Relaxed structures from a DFT study of the reaction Ga-O-H* + Hf(NMe2)4 → Ga-O-Hf(NMe2)3* + HNMe2 (next cycle's ligand exchange; following O-H* + GaMe3 → O-GaMe2* + CH4 and then O-GaMe2* + H2O → O-GaMe(OH)* + CH4 and then O-GaMe(OH)* + H2O → O-Ga(OH)2* + CH4; the grafted Ga is bonded to one O and one OH of the surface) on α-cristobalite SiO2(101) with 4.9 single silanols per nm²

They can include metastable forms and reference structures, such as a clean host or a free molecule. Learned potentials proposed many of the starting structures, and made any amorphous part.

A slab (C8GaH41HfN4O66Si32), relaxed in r2SCAN+rVV10 with the first 40 atoms held:
153
Lattice="12.8567 0 0 -2.0524 12.6918 0 0 0 27.5" pbc="T T F"
H 7.08 2.814 6
H 3.353 5.987 6
H -0.375 9.16 6
H 8.755 12.333 6
H 1.73 0.184 6.474
H 10.859 3.357 6.474
H 7.132 6.53 6.474
H 3.405 9.703 6.474
O 5.86 1.102 7.332
O 2.133 4.275 7.332
O 11.262 7.448 7.332
O 7.535 10.621 7.332
Si 6.589 2.542 7.355
Si 2.862 5.715 7.355
Si -0.866 8.888 7.355
Si 8.264 12.061 7.355
Si 2.254 0.294 7.843
O 9.266 0.518 7.774
Si 11.383 3.467 7.843
O 5.539 3.691 7.774
Si 7.656 6.64 7.843
O 1.812 6.864 7.774
Si 3.929 9.813 7.843
O 10.942 10.037 7.774
O 0 2.816 7.898
O 9.129 5.989 7.898
O 5.402 9.162 7.898
O 1.675 12.335 7.898
Si 5.232 0.017 8.345
O 2.383 1.84 8.29
Si 1.505 3.19 8.345
O 11.512 5.013 8.29
Si 10.634 6.363 8.345
O 7.785 8.186 8.29
Si 6.907 9.536 8.345
O 4.058 11.358 8.29
O 7.806 2.577 8.414
O 4.078 5.75 8.414
O 0.351 8.923 8.414
O 9.48 12.096 8.414
Si 9.109 1.721 8.85
Si 1.643 8.063 8.848
Si 10.775 11.238 8.847
O 10.409 2.677 8.864
Si 5.377 4.896 8.861
O 6.684 5.845 8.862
O 2.953 9.012 8.868
O -0.773 12.187 8.866
O 5.244 0.621 9.843
O 1.584 3.825 9.824
O 10.668 7.007 9.822
O 6.952 10.146 9.839
O 1.387 7.464 10.327
O 10.513 10.672 10.333
O 8.945 1.154 10.354
O 5.188 4.381 10.384
O 0.192 2.081 11.193
O 9.235 5.305 11.21
O 5.504 8.47 11.247
Si 4.642 0.364 11.321
Si 0.937 3.516 11.261
Si 10.018 6.721 11.262
Si 6.321 9.867 11.295
O 1.828 11.632 11.341
O -0.133 4.685 11.585
O 9.001 7.908 11.642
O 3.645 1.578 11.694
O 5.319 11.082 11.655
Si 1.907 7.633 11.844
Si 11.089 10.82 11.836
Si 9.46 1.362 11.875
Si 5.664 4.57 11.924
O -0.308 10.151 11.897
O 3.382 6.992 11.987
O 10.941 0.77 12.102
O 7.141 3.952 12.128
Si 12.501 1.077 12.348
O 9.529 2.923 12.283
O 2.038 9.175 12.281
O -1.614 12.371 12.271
O 5.856 0.403 12.396
O 2.064 3.544 12.417
Si 8.691 4.3 12.365
O 5.756 6.119 12.395
O 11.196 6.69 12.371
Si 4.877 7.484 12.375
O 7.475 9.857 12.428
Si 1.185 10.559 12.389
Si -0.358 5.807 12.723
O 8.444 0.552 12.832
Si 3.399 2.71 12.829
O 0.921 6.797 12.837
Si 8.824 9.034 12.797
O 10.074 10.057 12.836
Si 5.127 12.246 12.755
O 4.642 3.753 12.874
O -0.124 1.798 13.799
O 8.887 5.008 13.823
O 4.931 8.214 13.812
O 1.161 11.127 13.87
H 0.78 1.739 14.145
O -0.686 5.051 14.137
H 9.797 5.055 14.145
H -0.476 4.106 14.159
O 4.872 11.604 14.234
O 3.085 2.075 14.278
H 8.402 7.438 14.286
O 8.722 8.346 14.26
H 4.198 8.735 14.252
H 5.211 10.721 14.416
H -0.337 9.063 14.535
H 3.714 1.421 14.69
H 3.105 6.737 14.701
H 11.628 7.546 14.747
H 5.679 0.504 15.246
C -0.793 8.402 15.273
O 3.205 9.543 15.314
Ga 2.344 11.214 15.25
O 4.76 0.308 15.443
H 2.684 4.488 15.446
H 1.235 5.531 15.471
H 4.859 5.451 15.638
N 3.052 6.573 15.706
H 11.222 8.935 15.735
C 2.219 5.368 15.902
H 5.057 7.175 16.001
H -0.493 10.837 16.143
C 4.43 6.304 16.172
N 0.176 7.974 16.263
Hf 2.083 8.549 16.607
H -0.822 6.158 16.671
N 1.454 10.74 16.949
H 2.116 5.184 16.973
C 0.044 11.132 17.042
H 4.391 6.077 17.237
C -0.423 7.036 17.197
H -0.048 12.22 17.153
H 11.607 7.494 17.76
H 4.728 8.937 17.751
H 0.313 6.667 17.92
H -0.44 10.662 17.908
H 3.266 11.13 17.974
C 2.199 11.348 18.062
H 2.082 12.437 18.065
N 2.869 8.229 18.455
C 4.255 8.602 18.679
H 1.852 10.951 19.024
H 4.846 7.759 19.066
H 4.337 9.421 19.409
H 1.172 7.64 19.555
C 2.237 7.832 19.695
H 2.694 6.923 20.114
H 2.33 8.62 20.457

A slab (C8GaH41HfN4O66Si32), relaxed in r2SCAN+rVV10 with the first 40 atoms held:
153
Lattice="12.8567 0 0 -2.0524 12.6918 0 0 0 27.5" pbc="T T F"
H 7.08 2.814 6
H 3.353 5.987 6
H -0.375 9.16 6
H 8.755 12.333 6
H 1.73 0.184 6.474
H 10.859 3.357 6.474
H 7.132 6.53 6.474
H 3.405 9.703 6.474
O 5.86 1.102 7.332
O 2.133 4.275 7.332
O 11.262 7.448 7.332
O 7.535 10.621 7.332
Si 6.589 2.542 7.355
Si 2.862 5.715 7.355
Si -0.866 8.888 7.355
Si 8.264 12.061 7.355
Si 2.254 0.294 7.843
O 9.266 0.518 7.774
Si 11.383 3.467 7.843
O 5.539 3.691 7.774
Si 7.656 6.64 7.843
O 1.812 6.864 7.774
Si 3.929 9.813 7.843
O 10.942 10.037 7.774
O 0 2.816 7.898
O 9.129 5.989 7.898
O 5.402 9.162 7.898
O 1.675 12.335 7.898
Si 5.232 0.017 8.345
O 2.383 1.84 8.29
Si 1.505 3.19 8.345
O 11.512 5.013 8.29
Si 10.634 6.363 8.345
O 7.785 8.186 8.29
Si 6.907 9.536 8.345
O 4.058 11.358 8.29
O 7.806 2.577 8.414
O 4.078 5.75 8.414
O 0.351 8.923 8.414
O 9.48 12.096 8.414
Si 9.109 1.721 8.85
Si 10.774 11.237 8.849
O 10.409 2.677 8.863
Si 5.378 4.894 8.855
O 6.681 5.849 8.863
Si 1.646 8.065 8.856
O 2.954 9.015 8.866
O -0.774 12.185 8.867
O 5.236 0.623 9.839
O 1.575 3.812 9.831
O 10.674 7.017 9.814
O 6.923 10.164 9.834
O 10.506 10.667 10.335
O 8.941 1.155 10.351
O 5.199 4.348 10.366
O 1.426 7.498 10.355
O 0.178 2.075 11.214
O 9.219 5.31 11.176
Si 10.006 6.723 11.243
Si 4.623 0.374 11.312
Si 0.923 3.512 11.269
O 5.487 8.508 11.269
Si 6.288 9.919 11.294
O 1.81 11.638 11.342
O -0.137 4.69 11.586
O 8.982 7.909 11.611
O 3.608 1.583 11.662
O 5.301 11.131 11.676
Si 11.065 10.805 11.846
Si 9.447 1.37 11.875
Si 5.679 4.546 11.902
Si 1.907 7.655 11.893
O -0.324 10.152 11.915
O 10.92 0.757 12.105
O 7.157 3.941 12.131
O 3.387 7.037 12.069
O 9.554 2.936 12.262
Si 8.707 4.305 12.346
O 5.774 6.108 12.322
O -1.647 12.353 12.291
O 5.821 0.441 12.393
Si 12.476 1.067 12.361
O 2.05 3.538 12.429
O 11.172 6.695 12.361
Si 4.906 7.47 12.373
O 2.016 9.197 12.356
O 7.462 9.896 12.407
Si 1.164 10.581 12.398
Si -0.378 5.814 12.722
O 8.412 0.601 12.834
Si 3.397 2.714 12.806
O 4.648 3.741 12.847
O 0.888 6.813 12.836
Si 8.776 9.026 12.766
O 10.058 10.012 12.839
Si 5.093 12.287 12.792
O -0.154 1.778 13.817
O 8.944 5.035 13.791
O 4.963 8.183 13.844
O 1.122 11.206 13.863
H 9.853 4.987 14.121
O -0.754 5.056 14.122
H 0.748 1.722 14.165
H -0.456 4.14 14.201
H 8.644 7.349 14.231
O 8.484 8.3 14.19
H 5.829 8.478 14.151
O 4.88 11.603 14.24
O 3.112 2.052 14.257
H 3.77 1.438 14.635
H -0.549 8.92 14.63
H 2.75 5.268 14.756
H 11.373 7.427 14.752
H 4.339 12.161 14.839
H 3.603 9.262 15.003
C -1.077 8.265 15.33
Ga 2.002 11.202 15.421
O 4.917 0.136 15.524
H 1.222 5.481 15.625
H 4.744 6.368 15.597
C 2.304 5.457 15.745
H 10.916 8.818 15.726
O 2.964 9.596 15.655
H -0.855 10.804 15.997
N 2.78 6.705 16.307
H 5.059 0.429 16.429
H 2.569 4.6 16.384
N -0.204 7.797 16.382
C 4.214 6.651 16.515
H 11.668 5.951 16.644
H 4.609 7.623 16.83
Hf 1.679 8.331 16.851
C -0.408 11.118 16.938
N 1.01 10.739 16.989
H -0.535 12.206 17.027
C -0.864 6.82 17.231
H 4.481 5.915 17.29
H 11.107 7.244 17.727
H -0.966 10.65 17.756
H -0.184 6.458 18.009
H 1.542 12.473 18.122
H 2.693 11.112 18.223
C 1.636 11.377 18.159
N 1.875 8.235 18.882
H 3.792 7.389 19.031
H -0.076 8.987 19.137
H 1.157 11.044 19.083
C 2.933 7.628 19.657
C 0.74 8.555 19.722
H 2.602 6.695 20.14
H 0.343 7.66 20.226
H 3.278 8.3 20.458
H 1.003 9.274 20.514

A slab (C8GaH41HfN4O66Si32), relaxed in r2SCAN+rVV10 with the first 40 atoms held:
153
Lattice="12.8567 0 0 -2.0524 12.6918 0 0 0 27.5" pbc="T T F"
H 7.08 2.814 6
H 3.353 5.987 6
H -0.375 9.16 6
H 8.755 12.333 6
H 1.73 0.184 6.474
H 10.859 3.357 6.474
H 7.132 6.53 6.474
H 3.405 9.703 6.474
O 5.86 1.102 7.332
O 2.133 4.275 7.332
O 11.262 7.448 7.332
O 7.535 10.621 7.332
Si 6.589 2.542 7.355
Si 2.862 5.715 7.355
Si -0.866 8.888 7.355
Si 8.264 12.061 7.355
Si 2.254 0.294 7.843
O 9.266 0.518 7.774
Si 11.383 3.467 7.843
O 5.539 3.691 7.774
Si 7.656 6.64 7.843
O 1.812 6.864 7.774
Si 3.929 9.813 7.843
O 10.942 10.037 7.774
O 0 2.816 7.898
O 9.129 5.989 7.898
O 5.402 9.162 7.898
O 1.675 12.335 7.898
Si 5.232 0.017 8.345
O 2.383 1.84 8.29
Si 1.505 3.19 8.345
O 11.512 5.013 8.29
Si 10.634 6.363 8.345
O 7.785 8.186 8.29
Si 6.907 9.536 8.345
O 4.058 11.358 8.29
O 7.806 2.577 8.414
O 4.078 5.75 8.414
O 0.351 8.923 8.414
O 9.48 12.096 8.414
Si 9.11 1.722 8.847
Si 10.773 11.236 8.849
O 10.408 2.68 8.863
Si 5.378 4.893 8.855
O 6.68 5.849 8.863
Si 1.648 8.065 8.856
O 2.955 9.017 8.864
O -0.774 12.186 8.867
O 5.232 0.631 9.843
O 1.562 3.829 9.82
O 10.667 7.014 9.819
O 6.926 10.155 9.837
O 10.499 10.661 10.331
O 8.959 1.148 10.35
O 5.202 4.326 10.358
O 1.442 7.501 10.356
O 0.165 2.101 11.218
O 9.196 5.335 11.193
Si 4.591 0.38 11.307
Si 0.904 3.543 11.257
Si 9.995 6.742 11.251
O 5.474 8.519 11.295
Si 6.281 9.922 11.293
O 1.787 11.64 11.302
O -0.161 4.721 11.562
O 8.977 7.94 11.609
O 5.293 11.15 11.642
O 3.591 1.591 11.681
Si 11.067 10.811 11.837
Si 9.468 1.382 11.869
Si 5.678 4.528 11.894
Si 1.912 7.671 11.897
O -0.332 10.141 11.907
O 10.932 0.767 12.139
O 7.156 3.922 12.135
O 3.391 7.057 12.1
O 9.562 2.948 12.243
O 5.785 6.095 12.284
O -1.634 12.363 12.258
O 5.787 0.411 12.409
Si 12.498 1.079 12.369
O 2.044 3.59 12.397
Si 8.702 4.309 12.352
O 11.153 6.718 12.381
Si 4.921 7.454 12.391
O 2.016 9.215 12.352
O 7.45 9.932 12.416
Si 1.153 10.596 12.384
Si -0.39 5.833 12.714
Si 5.092 12.31 12.747
O 8.414 0.611 12.822
Si 3.365 2.741 12.814
O 4.644 3.737 12.845
O 0.879 6.828 12.822
Si 8.768 9.056 12.762
O 10.048 10.041 12.841
O -0.101 1.764 13.828
O 8.945 5.012 13.807
O 1.112 11.252 13.824
O 5.047 8.112 13.881
H 0.816 1.743 14.144
H 9.855 4.954 14.133
O -0.762 5.064 14.107
H -0.385 4.184 14.235
H 5.94 8.148 14.244
O 8.448 8.334 14.187
O 4.847 11.695 14.242
O 3.02 2.121 14.259
H 8.733 7.418 14.284
H 3.701 1.572 14.737
H 5.617 11.357 14.706
H -0.051 8.671 14.763
H 2.579 5.765 15
H 5.6 0.506 15.123
H -1.06 7.256 15.088
H 3.458 9.54 15.185
H 11.144 8.885 15.336
C -0.812 8.264 15.444
Ga 1.919 11.559 15.403
O 4.722 0.514 15.52
H -0.904 10.899 15.595
H 0.988 6.017 15.741
O 2.869 9.963 15.824
C 2.053 5.934 15.954
H 4.556 6.819 16.088
H -0.94 12.42 16.496
H 2.212 5.032 16.566
N 2.528 7.119 16.633
C -0.668 11.358 16.554
N -0.333 8.227 16.811
N 0.758 11.194 16.872
C 3.93 6.984 16.977
Hf 1.561 8.859 17.118
H -1.29 10.888 17.324
H 11.278 6.635 17.427
H 4.301 7.883 17.483
H 4.097 6.134 17.656
C 11.53 7.672 17.699
H 10.595 8.252 17.665
H 2.805 0.362 17.914
C 1.071 12.013 18.054
H 2.144 12.023 18.246
H -0.975 7.674 18.733
H 3.52 10.514 18.909
H 0.568 11.612 18.94
N 2.102 8.971 19.067
H 1.08 7.169 19.433
C 3.122 9.813 19.647
C 1.736 7.878 19.946
H 3.968 9.214 20.017
H 2.623 7.316 20.275
H 2.745 10.405 20.494
H 1.21 8.23 20.845

A slab (C8GaH41HfN4O66Si32), relaxed in r2SCAN+rVV10 with the first 40 atoms held:
153
Lattice="12.8567 0 0 -2.0524 12.6918 0 0 0 27.5" pbc="T T F"
H 7.08 2.814 6
H 3.353 5.987 6
H -0.375 9.16 6
H 8.755 12.333 6
H 1.73 0.184 6.474
H 10.859 3.357 6.474
H 7.132 6.53 6.474
H 3.405 9.703 6.474
O 5.86 1.102 7.332
O 2.133 4.275 7.332
O 11.262 7.448 7.332
O 7.535 10.621 7.332
Si 6.589 2.542 7.355
Si 2.862 5.715 7.355
Si -0.866 8.888 7.355
Si 8.264 12.061 7.355
Si 2.254 0.294 7.843
O 9.266 0.518 7.774
Si 11.383 3.467 7.843
O 5.539 3.691 7.774
Si 7.656 6.64 7.843
O 1.812 6.864 7.774
Si 3.929 9.813 7.843
O 10.942 10.037 7.774
O 0 2.816 7.898
O 9.129 5.989 7.898
O 5.402 9.162 7.898
O 1.675 12.335 7.898
Si 5.232 0.017 8.345
O 2.383 1.84 8.29
Si 1.505 3.19 8.345
O 11.512 5.013 8.29
Si 10.634 6.363 8.345
O 7.785 8.186 8.29
Si 6.907 9.536 8.345
O 4.058 11.358 8.29
O 7.806 2.577 8.414
O 4.078 5.75 8.414
O 0.351 8.923 8.414
O 9.48 12.096 8.414
Si 9.109 1.721 8.85
Si 1.643 8.063 8.848
Si 10.775 11.238 8.848
O 10.409 2.677 8.864
Si 5.377 4.896 8.861
O 6.684 5.845 8.862
O 2.953 9.012 8.868
O -0.773 12.186 8.866
O 5.244 0.619 9.844
O 1.586 3.825 9.824
O 10.667 7.007 9.821
O 6.955 10.148 9.838
O 1.388 7.462 10.327
O 10.511 10.674 10.334
O 8.942 1.154 10.353
O 5.189 4.383 10.385
O 0.201 2.078 11.192
O 9.242 5.302 11.215
O 5.511 8.466 11.239
Si 4.646 0.362 11.324
Si 0.941 3.515 11.261
Si 10.021 6.721 11.264
Si 6.323 9.866 11.292
O 1.831 11.631 11.35
O -0.131 4.681 11.587
O 9.002 7.906 11.645
O 3.65 1.577 11.697
O 5.318 11.078 11.653
Si 1.91 7.63 11.844
Si 11.09 10.82 11.836
Si 9.462 1.358 11.873
Si 5.667 4.572 11.925
O -0.307 10.15 11.89
O 3.386 6.993 11.987
O 10.945 0.768 12.091
O 7.144 3.954 12.129
Si 12.503 1.076 12.345
O 9.529 2.918 12.285
O 2.037 9.172 12.281
O -1.611 12.369 12.274
O 5.863 0.402 12.397
O 2.069 3.543 12.417
Si 8.695 4.297 12.368
O 5.758 6.121 12.398
O 11.204 6.695 12.367
Si 4.88 7.487 12.373
O 7.477 9.857 12.425
Si 1.183 10.555 12.391
Si -0.356 5.806 12.723
O 8.451 0.544 12.831
Si 3.404 2.711 12.83
O 0.928 6.791 12.839
Si 8.825 9.035 12.798
O 10.077 10.055 12.836
Si 5.131 12.24 12.755
O 4.646 3.754 12.876
O -0.13 1.8 13.796
O 8.892 5.002 13.828
O 4.936 8.231 13.802
O 1.151 11.114 13.876
H 0.771 1.736 14.149
O -0.691 5.049 14.136
H 9.802 5.048 14.149
H -0.484 4.104 14.156
O 4.877 11.593 14.231
O 3.089 2.076 14.28
H 8.391 7.447 14.292
O 8.723 8.351 14.262
H 4.194 8.733 14.251
H 5.229 10.714 14.408
H -0.334 9.053 14.539
H 3.715 1.416 14.687
H 3.052 6.698 14.678
H 11.618 7.544 14.755
H 5.681 0.483 15.245
C -0.797 8.399 15.279
O 3.197 9.521 15.304
Ga 2.342 11.196 15.251
O 4.76 0.289 15.437
H 2.636 4.458 15.457
H 1.196 5.513 15.504
H 4.821 5.406 15.579
N 3.026 6.542 15.685
H 11.222 8.942 15.737
C 2.188 5.346 15.914
H 5.042 7.13 15.93
C 4.412 6.265 16.12
H -0.49 10.825 16.193
N 0.167 7.968 16.273
Hf 2.082 8.525 16.601
H -0.851 6.166 16.694
H 2.11 5.176 16.99
N 1.472 10.718 16.959
C 0.069 11.124 17.077
H 4.396 6.042 17.186
C -0.439 7.042 17.213
H -0.011 12.213 17.179
H 4.755 8.847 17.729
H 11.599 7.512 17.778
H 0.295 6.667 17.934
H -0.402 10.669 17.958
H 3.305 11.082 17.957
C 2.242 11.316 18.061
H 2.142 12.407 18.065
N 2.88 8.193 18.442
C 4.276 8.531 18.66
H 1.904 10.925 19.028
H 4.845 7.676 19.052
H 4.381 9.352 19.384
H 1.166 7.672 19.549
C 2.238 7.826 19.686
H 2.662 6.904 20.11
H 2.36 8.615 20.442

A slab (GaH17O66Si32), relaxed in r2SCAN+rVV10 with the first 40 atoms held:
116
Lattice="12.8567 0 0 -2.0524 12.6918 0 0 0 27.5" pbc="T T F"
H 7.08 2.814 6
H 3.353 5.987 6
H -0.375 9.16 6
H 8.755 12.333 6
H 1.73 0.184 6.474
H 10.859 3.357 6.474
H 7.132 6.53 6.474
H 3.405 9.703 6.474
O 5.86 1.102 7.332
O 2.133 4.275 7.332
O 11.262 7.448 7.332
O 7.535 10.621 7.332
Si 6.589 2.542 7.355
Si 2.862 5.715 7.355
Si -0.866 8.888 7.355
Si 8.264 12.061 7.355
Si 2.254 0.294 7.843
O 9.266 0.518 7.774
Si 11.383 3.467 7.843
O 5.539 3.691 7.774
Si 7.656 6.64 7.843
O 1.812 6.864 7.774
Si 3.929 9.813 7.843
O 10.942 10.037 7.774
O 0 2.816 7.898
O 9.129 5.989 7.898
O 5.402 9.162 7.898
O 1.675 12.335 7.898
Si 5.232 0.017 8.345
O 2.383 1.84 8.29
Si 1.505 3.19 8.345
O 11.512 5.013 8.29
Si 10.634 6.363 8.345
O 7.785 8.186 8.29
Si 6.907 9.536 8.345
O 4.058 11.358 8.29
O 7.806 2.577 8.414
O 4.078 5.75 8.414
O 0.351 8.923 8.414
O 9.48 12.096 8.414
Si 9.108 1.72 8.852
O 10.407 2.677 8.865
Si 5.378 4.893 8.855
O 6.679 5.849 8.862
Si 1.649 8.064 8.851
O 2.952 9.02 8.863
Si 10.78 11.237 8.854
O -0.776 12.194 8.863
O 5.22 0.665 9.825
O 1.522 3.841 9.817
O 10.654 7.009 9.821
O 6.928 10.178 9.826
O 1.454 7.469 10.339
O 10.589 10.654 10.347
O 8.938 1.145 10.357
O 5.199 4.324 10.356
O 0.08 2.184 11.249
O 9.188 5.363 11.242
O 5.459 8.532 11.249
Si 4.54 0.448 11.272
Si 0.855 3.608 11.262
Si 9.98 6.776 11.263
Si 6.263 9.933 11.268
O 1.722 11.718 11.276
O 3.557 1.667 11.641
O -0.173 4.814 11.584
O 8.966 7.989 11.593
O 5.249 11.152 11.604
Si 9.427 1.377 11.887
Si 5.667 4.543 11.894
Si 1.932 7.699 11.869
Si 11.082 10.865 11.879
O 7.138 3.932 12.15
O 3.401 7.078 12.116
O -0.313 10.236 12.116
O 10.889 0.77 12.169
O 2.067 9.265 12.212
O -1.653 12.435 12.231
O 9.518 2.942 12.253
O 5.794 6.114 12.257
O 5.746 0.471 12.367
Si 12.449 1.129 12.388
O 2.013 3.656 12.384
Si 8.683 4.318 12.38
O 11.137 6.795 12.394
Si 4.939 7.476 12.373
O 7.415 9.964 12.402
Si 1.229 10.641 12.402
Si -0.394 5.931 12.737
Si 8.746 9.105 12.749
Si 5.023 12.327 12.677
O 8.36 0.586 12.831
Si 3.325 2.796 12.797
O 4.614 3.779 12.847
O 0.878 6.927 12.828
O 10.014 10.103 12.832
O 8.922 4.99 13.846
O 5.13 8.162 13.841
O -0.147 1.787 13.853
O 1.483 11.246 13.853
O 4.632 11.614 14.139
H 0.769 1.762 14.171
O 2.945 2.154 14.22
H 9.832 4.95 14.174
O -0.747 5.212 14.156
H 6.016 8.096 14.22
O 8.399 8.386 14.167
H 8.807 7.533 14.35
H -0.303 4.383 14.363
H 5.092 10.811 14.423
H 3.593 1.607 14.736
Ga 2.768 11.58 15.054
O 4.635 0.613 15.524
H 2.992 9.473 16.024
O 3.286 10.361 16.242
H 5.117 0.892 16.305

A slab (C6GaH34HfN3O66Si32), relaxed in r2SCAN+rVV10 with the first 40 atoms held:
143
Lattice="12.8567 0 0 -2.0524 12.6918 0 0 0 27.5" pbc="T T F"
H 7.08 2.814 6
H 3.353 5.987 6
H -0.375 9.16 6
H 8.755 12.333 6
H 1.73 0.184 6.474
H 10.859 3.357 6.474
H 7.132 6.53 6.474
H 3.405 9.703 6.474
O 5.86 1.102 7.332
O 2.133 4.275 7.332
O 11.262 7.448 7.332
O 7.535 10.621 7.332
Si 6.589 2.542 7.355
Si 2.862 5.715 7.355
Si -0.866 8.888 7.355
Si 8.264 12.061 7.355
Si 2.254 0.294 7.843
O 9.266 0.518 7.774
Si 11.383 3.467 7.843
O 5.539 3.691 7.774
Si 7.656 6.64 7.843
O 1.812 6.864 7.774
Si 3.929 9.813 7.843
O 10.942 10.037 7.774
O 0 2.816 7.898
O 9.129 5.989 7.898
O 5.402 9.162 7.898
O 1.675 12.335 7.898
Si 5.232 0.017 8.345
O 2.383 1.84 8.29
Si 1.505 3.19 8.345
O 11.512 5.013 8.29
Si 10.634 6.363 8.345
O 7.785 8.186 8.29
Si 6.907 9.536 8.345
O 4.058 11.358 8.29
O 7.806 2.577 8.414
O 4.078 5.75 8.414
O 0.351 8.923 8.414
O 9.48 12.096 8.414
Si 1.643 8.064 8.846
Si 9.106 1.719 8.858
O 10.408 2.673 8.866
Si 5.377 4.897 8.859
O 6.685 5.845 8.862
O 2.953 9.013 8.866
Si 10.781 11.238 8.853
O -0.775 12.195 8.863
O 5.231 0.66 9.828
O 1.544 3.828 9.821
O 10.651 6.994 9.83
O 6.981 10.149 9.832
O 1.376 7.474 10.323
O 10.595 10.663 10.349
O 8.921 1.153 10.368
O 5.182 4.383 10.379
O 0.092 2.133 11.211
O 5.531 8.448 11.226
O 1.769 11.641 11.225
Si 4.569 0.381 11.273
Si 0.872 3.553 11.254
O 9.253 5.296 11.264
Si 10.011 6.731 11.283
Si 6.328 9.851 11.269
O -0.167 4.745 11.583
O 8.982 7.92 11.646
O 5.285 11.059 11.564
O 3.574 1.576 11.686
Si 1.918 7.646 11.834
Si 9.401 1.333 11.908
Si 5.644 4.566 11.923
O 3.39 7.001 11.938
Si 11.096 10.858 11.879
O 7.123 3.96 12.132
O -0.296 10.227 12.101
O 10.883 0.753 12.152
O 2.06 9.199 12.242
O 9.456 2.884 12.342
O -1.647 12.422 12.265
O 5.778 0.367 12.366
Si 12.441 1.112 12.37
O 2.018 3.575 12.389
Si 8.67 4.295 12.403
O 5.728 6.108 12.417
O 11.185 6.748 12.396
Si 4.874 7.489 12.365
O 7.453 9.879 12.426
Si 1.254 10.6 12.376
Si -0.366 5.861 12.739
Si 5.045 12.199 12.662
O 8.367 0.477 12.84
Si 3.339 2.734 12.809
O 4.62 3.722 12.843
O 0.917 6.843 12.827
Si 8.805 9.054 12.798
O 10.041 10.092 12.831
O 4.883 8.344 13.738
O -0.172 1.822 13.819
O 1.519 11.255 13.807
O 8.852 4.998 13.863
H 4.897 10.402 14.06
O 4.652 11.355 14.067
H 0.733 1.768 14.162
H -0.405 4.197 14.231
O -0.683 5.118 14.156
H 9.758 5.054 14.195
O 2.981 2.127 14.257
H 8.402 7.461 14.299
O 8.696 8.376 14.262
H 4.075 5.445 14.615
H 4.433 7.912 14.583
H 3.659 1.586 14.735
H 2.427 6.047 14.879
H -0.626 7.956 14.919
Ga 2.844 11.553 14.98
H 0.283 9.462 15.107
O 4.845 0.612 15.404
C 3.395 5.886 15.355
H 5.954 6.539 15.706
C -0.186 8.642 15.655
N 3.93 7.15 15.87
H 5.308 0.853 16.209
H 3.27 5.139 16.152
H -1.016 9.059 16.242
O 3.065 10.306 16.223
H -0.224 6.105 16.508
C 5.256 6.935 16.457
N 0.778 7.962 16.504
H 5.67 7.876 16.828
Hf 2.68 8.537 16.857
C 0.167 6.851 17.211
H 5.225 6.223 17.291
H -0.666 7.185 17.847
H 0.893 6.35 17.859
H 2.962 6.28 18.772
N 3.174 8.375 18.815
H 3.577 10.402 19.173
C 3.174 7.089 19.48
C 3.566 9.448 19.705
H 4.153 6.87 19.931
H 4.57 9.28 20.12
H 2.421 7.035 20.28
H 2.873 9.544 20.554
